Relaxed structures from a DFT study of interstitial O at the prismatic ⟨a⟩ edge dislocation in Co (P63/mmc)

They can include metastable forms and reference structures, such as a clean host or a free molecule. Learned potentials proposed many of the starting structures, and made any amorphous part.

The defect in the perfect supercell (Co256O, net moment 423.8 μB), relaxed in RPBE with the first 40 atoms held:
257
Lattice="20.1267 0 0 10.0633 17.4302 0 0 0 8.156" pbc="T T T"
Co 10.063 1.453 0
Co 10.063 5.81 0
Co 10.063 10.168 0
Co 13.837 12.346 0
Co 26.417 12.346 0
Co 17.611 14.525 0
Co 20.127 14.525 0
Co 22.643 14.525 0
Co 18.869 16.704 0
Co 21.385 16.704 0
Co 10.063 2.905 2.039
Co 10.063 7.263 2.039
Co 8.805 9.441 2.039
Co 11.321 9.441 2.039
Co 7.548 11.62 2.039
Co 10.063 11.62 2.039
Co 12.579 11.62 2.039
Co 16.353 13.799 2.039
Co 23.9 13.799 2.039
Co 20.127 15.978 2.039
Co 10.063 1.453 4.078
Co 10.063 5.81 4.078
Co 10.063 10.168 4.078
Co 13.837 12.346 4.078
Co 26.417 12.346 4.078
Co 17.611 14.525 4.078
Co 20.127 14.525 4.078
Co 22.643 14.525 4.078
Co 18.869 16.704 4.078
Co 21.385 16.704 4.078
Co 10.063 2.905 6.117
Co 10.063 7.263 6.117
Co 8.805 9.441 6.117
Co 11.321 9.441 6.117
Co 7.548 11.62 6.117
Co 10.063 11.62 6.117
Co 12.579 11.62 6.117
Co 16.353 13.799 6.117
Co 23.9 13.799 6.117
Co 20.127 15.978 6.117
Co 2.522 1.44 0.004
Co 17.607 1.44 0.003
Co 5.037 1.451 0.002
Co 7.551 1.452 0.001
Co 12.577 1.453 0
Co 15.092 1.451 0.001
Co 3.79 3.635 0.004
Co 6.3 3.634 0.001
Co 8.809 3.632 0
Co 11.32 3.633 -0.001
Co 13.829 3.634 0
Co 16.34 3.635 0.003
Co 7.556 5.814 0
Co 6.299 7.994 -0.001
Co 8.81 7.992 -0.001
Co 11.32 7.992 -0.001
Co 18.861 8.001 0.004
Co 21.396 8.001 0.004
Co 7.552 10.17 -0.001
Co 12.577 10.17 -0.001
Co 15.09 10.173 0
Co 17.607 10.175 0.001
Co 20.128 10.173 0.002
Co 22.65 10.176 0.001
Co 25.167 10.173 0
Co 8.808 12.344 -0.001
Co 11.322 12.344 -0.001
Co 16.352 12.349 0
Co 18.869 12.35 0.001
Co 21.387 12.35 0.001
Co 23.904 12.35 0
Co 12.582 14.518 -0.001
Co 15.097 14.523 0
Co 25.16 14.524 0
Co 13.842 16.696 0.001
Co 16.356 16.703 0
Co 23.9 16.703 0
Co 26.415 16.696 0
Co 1.271 0.692 2.039
Co 3.788 0.709 2.041
Co 6.297 0.72 2.039
Co 8.807 0.723 2.039
Co 11.316 0.723 2.039
Co 13.825 0.72 2.039
Co 16.334 0.709 2.039
Co 18.851 0.691 2.039
Co 20.123 2.761 1.968
Co 2.565 2.876 2.023
Co 5.053 2.898 2.04
Co 7.556 2.9 2.039
Co 12.567 2.9 2.039
Co 15.071 2.898 2.039
Co 17.558 2.875 2.023
Co 3.81 5.087 2.04
Co 6.307 5.082 2.039
Co 8.807 5.083 2.038
Co 11.315 5.083 2.039
Co 13.816 5.082 2.039
Co 16.314 5.086 2.039
Co 18.742 5.152 1.968
Co 21.508 5.155 1.969
Co 5.042 7.269 2.038
Co 7.552 7.264 2.038
Co 12.572 7.264 2.038
Co 15.082 7.268 2.037
Co 17.588 7.291 2.039
Co 20.126 7.319 2.023
Co 22.663 7.292 2.04
Co 6.293 9.445 2.038
Co 13.831 9.444 2.038
Co 16.343 9.457 2.039
Co 18.861 9.462 2.041
Co 21.389 9.463 2.04
Co 23.908 9.457 2.039
Co 15.092 11.623 2.038
Co 17.608 11.63 2.039
Co 20.125 11.63 2.04
Co 22.643 11.631 2.039
Co 25.159 11.623 2.038
Co 8.803 13.792 2.038
Co 11.321 13.792 2.038
Co 13.838 13.795 2.038
Co 18.868 13.802 2.039
Co 21.382 13.802 2.039
Co 26.412 13.794 2.039
Co 10.061 15.964 2.037
Co 12.587 15.961 2.039
Co 15.102 15.97 2.039
Co 17.613 15.975 2.039
Co 22.637 15.975 2.039
Co 25.148 15.97 2.039
Co 27.662 15.96 2.039
O 20.127 4.357 3.058
Co 2.539 1.424 4.079
Co 5.044 1.447 4.08
Co 15.084 1.446 4.08
Co 17.59 1.423 4.077
Co 20.127 1.396 4.095
Co 7.554 1.451 4.079
Co 12.574 1.451 4.079
Co 3.813 3.629 4.079
Co 6.31 3.633 4.079
Co 8.811 3.632 4.078
Co 11.319 3.633 4.079
Co 13.819 3.633 4.078
Co 16.317 3.628 4.077
Co 18.746 3.56 4.149
Co 5.056 5.817 4.078
Co 7.559 5.815 4.079
Co 12.57 5.815 4.079
Co 15.074 5.817 4.077
Co 17.562 5.838 4.095
Co 22.695 5.84 4.095
Co 6.301 7.996 4.078
Co 8.811 7.992 4.078
Co 11.319 7.992 4.078
Co 13.829 7.995 4.078
Co 16.339 8.006 4.077
Co 18.856 8.023 4.079
Co 21.402 8.024 4.079
Co 23.919 8.006 4.078
Co 7.553 10.171 4.078
Co 12.576 10.17 4.078
Co 15.088 10.175 4.078
Co 17.603 10.184 4.079
Co 20.129 10.181 4.08
Co 22.654 10.185 4.079
Co 25.169 10.175 4.079
Co 8.808 12.344 4.078
Co 11.322 12.343 4.078
Co 16.352 12.35 4.079
Co 18.869 12.353 4.079
Co 21.387 12.353 4.079
Co 23.905 12.351 4.078
Co 10.065 14.515 4.078
Co 12.583 14.515 4.078
Co 15.098 14.522 4.079
Co 25.159 14.522 4.079
Co 27.674 14.515 4.079
Co 11.329 16.683 4.077
Co 13.847 16.689 4.079
Co 16.359 16.701 4.079
Co 23.897 16.701 4.079
Co 26.409 16.688 4.079
Co 28.927 16.682 4.077
Co 21.51 3.563 4.15
Co 20.13 5.953 4.15
Co 1.265 0.714 6.114
Co 3.784 0.715 6.122
Co 6.295 0.721 6.118
Co 8.806 0.723 6.118
Co 11.316 0.724 6.118
Co 13.828 0.721 6.118
Co 16.339 0.714 6.121
Co 18.857 0.714 6.114
Co 2.544 2.887 6.131
Co 5.045 2.899 6.122
Co 7.554 2.9 6.118
Co 12.57 2.901 6.117
Co 15.078 2.899 6.121
Co 17.578 2.886 6.13
Co 20.125 2.888 6.129
Co 3.786 5.08 6.115
Co 6.297 5.081 6.117
Co 8.806 5.082 6.117
Co 11.317 5.083 6.117
Co 13.826 5.081 6.116
Co 16.337 5.08 6.114
Co 18.853 5.09 6.129
Co 21.397 5.091 6.13
Co 5.034 7.264 6.116
Co 7.549 7.263 6.117
Co 12.575 7.263 6.117
Co 15.089 7.264 6.115
Co 17.604 7.275 6.114
Co 20.125 7.296 6.131
Co 22.646 7.275 6.115
Co 6.29 9.443 6.117
Co 13.834 9.443 6.117
Co 16.348 9.449 6.117
Co 23.902 9.449 6.117
Co 18.864 9.456 6.122
Co 21.387 9.456 6.122
Co 15.093 11.622 6.117
Co 17.608 11.627 6.118
Co 20.125 11.627 6.118
Co 22.642 11.628 6.118
Co 25.157 11.622 6.117
Co 8.803 13.796 6.117
Co 11.321 13.795 6.117
Co 13.838 13.796 6.117
Co 18.868 13.802 6.118
Co 21.382 13.801 6.118
Co 26.413 13.796 6.117
Co 10.062 15.972 6.115
Co 12.583 15.97 6.117
Co 15.1 15.972 6.118
Co 17.613 15.975 6.118
Co 22.638 15.975 6.118
Co 25.15 15.972 6.117
Co 27.666 15.97 6.117
Co 20.128 1.419 8.142
Co 18.856 3.624 8.144
Co 21.4 3.624 8.146
Co 17.583 5.828 8.142
Co 20.128 5.827 8.145
Co 22.675 5.829 8.144
Co 5.049 5.816 8.153
Co 12.573 5.815 8.155
Co 15.081 5.816 8.152
Co 13.832 7.994 8.155
Co 16.343 8 8.152
Co 23.914 8.001 8.153
Co 10.066 14.518 8.155
Co 27.675 14.517 8.155
Co 11.326 16.689 8.152
Co 28.93 16.689 8.152
